Relaxed point defects in RuB2 (Pmmn)

Each is one defect in a periodic cell, named by the atoms that it adds and removes. Nearby atoms may have rearranged, and its site needn't be the most stable one. Unless it was free, the lattice is the bulk crystal's, which may come from another functional.

Pt in place of one Ru atom (B48PtRu23), relaxed in r2SCAN:
72
Lattice="0 -9.2842 0 0 4.6421 8.0781 -8.6035 -4.6421 0" pbc="T T T"
Pt -7.887 -12.766 0.626
Ru -7.887 -8.124 0.622
Ru -5.031 -8.124 0.62
Ru -2.192 -8.124 0.615
Ru -4.978 -3.482 0.615
Ru -2.139 -3.482 0.62
B -6.406 -11.325 1.462
B -6.456 -9.536 1.464
B -3.596 -9.538 1.465
B -6.456 -6.711 1.464
B -3.596 -6.709 1.465
B -0.763 -6.683 1.462
B -6.406 -4.922 1.462
B -3.574 -4.896 1.465
B -0.714 -4.894 1.464
B -3.574 -2.067 1.465
B -0.714 -2.069 1.464
B -0.763 -0.28 1.462
B -7.887 -11.85 2.617
B -7.887 -9.025 2.58
B -5.022 -9.03 2.577
B -7.887 -7.222 2.58
B -5.022 -7.217 2.577
B -2.16 -7.22 2.572
B -7.887 -4.398 2.617
B -5.01 -4.385 2.572
B -2.148 -4.388 2.577
B -5.01 -2.578 2.572
B -2.148 -2.575 2.577
B -2.16 0.257 2.572
Ru -6.456 -10.448 3.416
Ru -6.456 -5.799 3.416
Ru -3.585 -5.803 3.421
Ru -0.714 -5.806 3.416
Ru -3.585 -1.161 3.421
Ru -0.714 -1.157 3.416
Ru -7.887 -8.124 4.666
Ru -5.016 -8.124 4.656
Ru -7.887 -3.482 4.658
Ru -5.02 -3.482 4.658
Ru -2.154 -3.482 4.656
Ru -2.149 1.161 4.658
B -6.451 -9.541 5.507
B -6.451 -6.706 5.507
B -3.583 -6.712 5.503
B -6.452 -4.898 5.496
B -3.586 -4.893 5.503
B -0.719 -4.899 5.507
B -6.452 -2.065 5.496
B -3.586 -2.07 5.503
B -0.719 -2.064 5.507
B -3.583 -0.251 5.503
B -0.717 -0.256 5.496
B -0.717 2.577 5.496
B -7.887 -9.031 6.608
B -7.887 -7.216 6.608
B -5.014 -7.215 6.612
B -7.887 -4.385 6.611
B -5.021 -4.388 6.614
B -2.156 -4.39 6.612
B -7.887 -2.578 6.611
B -5.021 -2.575 6.614
B -2.156 -2.573 6.612
B -5.014 0.252 6.612
B -2.148 0.254 6.614
B -2.148 2.067 6.614
Ru -6.442 -5.79 7.449
Ru -6.442 -1.173 7.449
Ru -0.728 -1.148 7.449
Ru -0.728 3.469 7.449
Ru -3.585 -5.803 7.459
Ru -3.585 -1.161 7.459

One Ru vacancy (B48Ru23), relaxed in r2SCAN:
71
Lattice="0 -9.2842 0 0 4.6421 8.0781 -8.6035 -4.6421 0" pbc="T T T"
Ru -7.883 -8.122 0.612
Ru -5.035 -8.121 0.608
Ru -2.101 -8.122 0.623
Ru -5.062 -3.479 0.623
Ru -2.128 -3.48 0.608
B -6.589 -11.404 1.451
B -6.456 -9.557 1.461
B -3.562 -9.521 1.468
B -0.573 -6.762 1.451
B -6.456 -6.686 1.461
B -3.562 -6.722 1.468
B -3.601 -4.879 1.468
B -0.707 -4.915 1.461
B -6.589 -4.839 1.451
B -3.601 -2.08 1.468
B -0.707 -2.045 1.461
B -0.574 -0.197 1.451
B -7.883 -11.862 2.53
B -7.883 -4.382 2.531
B -7.883 -9.041 2.57
B -5.023 -9.044 2.567
B -7.883 -7.202 2.569
B -5.023 -7.199 2.567
B -2.119 -7.203 2.561
B -5.043 -4.398 2.561
B -2.14 -4.402 2.567
B -5.044 -2.561 2.561
B -2.14 -2.558 2.567
B -2.119 0.244 2.561
Ru -6.456 -10.435 3.435
Ru -6.456 -5.808 3.435
Ru -3.581 -5.801 3.425
Ru -0.706 -5.793 3.435
Ru -3.582 -1.158 3.425
Ru -0.706 -1.166 3.435
Ru -7.883 -8.122 4.614
Ru -7.883 -3.48 4.639
Ru -5.014 -8.122 4.653
Ru -5.023 -3.48 4.659
Ru -2.149 -3.479 4.653
Ru -2.139 1.163 4.659
B -6.491 -9.519 5.524
B -6.491 -6.724 5.523
B -3.589 -6.717 5.509
B -6.464 -4.898 5.499
B -3.573 -4.884 5.509
B -0.672 -4.877 5.523
B -6.464 -2.061 5.499
B -3.573 -2.075 5.509
B -0.672 -2.082 5.523
B -0.698 -0.256 5.499
B -3.589 -0.242 5.509
B -0.698 2.581 5.499
B -5.045 -7.204 6.621
B -7.883 -4.398 6.6
B -5.021 -4.399 6.612
B -2.118 -4.397 6.621
B -7.883 -2.561 6.6
B -5.021 -2.56 6.612
B -2.118 -2.562 6.622
B -5.044 0.245 6.622
B -2.141 0.243 6.612
B -2.141 2.082 6.612
B -7.883 -8.949 6.697
B -7.883 -7.295 6.697
Ru -6.444 -5.792 7.477
Ru -3.581 -5.801 7.472
Ru -6.444 -1.167 7.477
Ru -3.581 -1.158 7.472
Ru -0.718 -1.15 7.477
Ru -0.718 3.475 7.477

One B vacancy (B47Ru24), relaxed in r2SCAN:
71
Lattice="0 -9.2842 0 0 4.6421 8.0781 -8.6035 -4.6421 0" pbc="T T T"
Ru -7.887 -12.772 0.572
Ru -7.887 -8.123 0.609
Ru -5.024 -8.122 0.612
Ru -2.155 -8.123 0.613
Ru -5.015 -3.481 0.613
Ru -2.146 -3.48 0.612
B -6.487 -11.403 1.482
B -6.456 -9.541 1.465
B -3.57 -9.527 1.469
B -0.682 -6.761 1.482
B -6.471 -6.691 1.467
B -3.579 -6.717 1.465
B -3.6 -4.885 1.469
B -0.714 -4.899 1.465
B -6.528 -4.849 1.5
B -3.59 -2.075 1.465
B -0.698 -2.049 1.467
B -0.642 -0.207 1.5
B -7.887 -11.895 2.592
B -7.887 -9.033 2.571
B -5.02 -9.042 2.566
B -7.887 -7.169 2.579
B -5.021 -7.204 2.567
B -2.148 -7.214 2.572
B -5.072 -4.405 2.574
B -2.15 -4.4 2.566
B -5.022 -2.572 2.572
B -2.148 -2.562 2.567
B -2.098 0.237 2.574
Ru -6.465 -10.448 3.428
Ru -6.42 -5.847 3.435
Ru -3.566 -5.803 3.42
Ru -0.705 -5.806 3.428
Ru -3.603 -1.161 3.42
Ru -0.75 -1.205 3.435
Ru -7.887 -8.126 4.644
Ru -5.007 -3.476 4.648
Ru -2.163 1.166 4.648
Ru -5.02 -8.122 4.651
Ru -2.149 -3.48 4.651
Ru -7.887 -3.448 4.662
B -6.453 -9.529 5.505
B -6.46 -6.707 5.508
B -3.59 -6.715 5.504
B -6.479 -4.882 5.482
B -3.587 -4.89 5.503
B -0.717 -4.887 5.505
B -6.451 -2.076 5.503
B -3.579 -2.072 5.504
B -0.709 -2.065 5.508
B -3.583 -0.248 5.503
B -0.691 -0.24 5.482
B -0.719 2.566 5.503
B -7.887 -9.05 6.609
B -7.887 -7.206 6.614
B -5.03 -7.207 6.614
B -7.887 -4.405 6.609
B -5.025 -4.397 6.603
B -2.15 -4.395 6.611
B -7.887 -2.56 6.606
B -5.015 -2.567 6.611
B -2.14 -2.564 6.614
B -5.02 0.247 6.611
B -2.145 0.246 6.603
B -2.155 2.075 6.611
Ru -6.455 -5.792 7.47
Ru -3.588 -5.802 7.464
Ru -6.452 -1.164 7.47
Ru -3.582 -1.16 7.464
Ru -0.715 -1.149 7.47
Ru -0.718 3.478 7.47
